Relaxed crystal structures

NaAlTe2 (Ibam), relaxed in r2SCAN:
{"group": "Ibam", "cell": {"a": 8.772, "b": 7.907, "c": 6.854}, "sites": [["Na", "4a", 0, 0, 0.25], ["Al", "4b", 0.5, 0, 0.25], ["Te", "8j", 0.1601, 0.6826, 0]]}

NaAlTe2 (I4/mcm), relaxed in r2SCANh:
{"group": "I4/mcm", "cell": {"a": 8.275, "c": 6.847}, "sites": [["Na", "4a", 0, 0, 0.25], ["Al", "4b", 0, 0.5, 0.25], ["Te", "8h", 0.1714, 0.6714, 0]]}
